Relaxed structures: F-43m ZnSe(110) on Pn-3m Ag2O(110)

3 cells of ZnSe(110) on 2 of Ag2O(110), with [1-1-2] along [1-10]; the film is strained by −3.3% and −3.3% in the plane and +2.6% along its normal. The learned potential PET-MAD placed the film on the substrate, for up to three pairs of terminations. DFT then relaxed up to 6 Å on each side of the interface, with the rest of the substrate held and the rest of the film rigid, and the same atoms of each slab alone.

The strained slab of F-43m ZnSe(110) alone (30 Se and 30 Zn atoms), relaxed in r2SCAN+rVV10:
60
Lattice="0 6.6872 0 -9.4571 0 0 0 0 32" pbc="T T F"
Se -1.606 0.622 6.59
Se -4.758 2.85 6.589
Se -7.911 5.08 6.59
Zn -3.85 0.793 7.261
Zn -7.002 3.021 7.261
Zn -0.698 5.251 7.261
Zn -0.95 1.548 8.733
Zn -4.103 3.776 8.733
Zn -7.255 6.006 8.733
Se -7.998 1.611 8.88
Se -1.693 3.84 8.88
Se -4.846 6.069 8.88
Zn -4.077 0.463 10.917
Se -1.674 0.519 10.856
Zn -7.229 2.693 10.917
Se -4.826 2.747 10.856
Zn -0.924 4.921 10.916
Se -7.979 4.977 10.856
Se -7.997 1.612 12.929
Zn -0.939 1.563 12.928
Zn -4.091 3.792 12.928
Se -1.692 3.841 12.929
Zn -7.244 6.021 12.928
Se -4.844 6.07 12.929
Zn -4.091 0.448 14.977
Se -1.692 0.497 14.978
Zn -7.244 2.677 14.977
Se -4.844 2.726 14.978
Zn -0.939 4.906 14.977
Se -7.997 4.955 14.978
Se -7.997 1.612 17.026
Zn -0.939 1.563 17.026
Zn -4.091 3.792 17.026
Se -1.692 3.841 17.026
Zn -7.244 6.021 17.026
Se -4.844 6.07 17.026
Zn -4.091 0.448 19.075
Se -1.692 0.497 19.075
Zn -7.244 2.677 19.075
Se -4.844 2.726 19.075
Zn -0.939 4.906 19.075
Se -7.997 4.955 19.075
Se -7.98 1.632 21.148
Zn -0.925 1.577 21.086
Zn -4.078 3.805 21.086
Se -1.675 3.861 21.148
Zn -7.23 6.035 21.086
Se -4.827 6.09 21.148
Se -1.694 0.495 23.123
Se -4.847 2.724 23.123
Se -7.999 4.953 23.123
Zn -4.104 0.431 23.269
Zn -7.256 2.661 23.269
Zn -0.952 4.89 23.269
Zn -0.699 1.906 24.742
Zn -3.851 4.135 24.742
Zn -7.003 6.364 24.742
Se -7.912 1.735 25.411
Se -1.607 3.964 25.411
Se -4.76 6.193 25.411
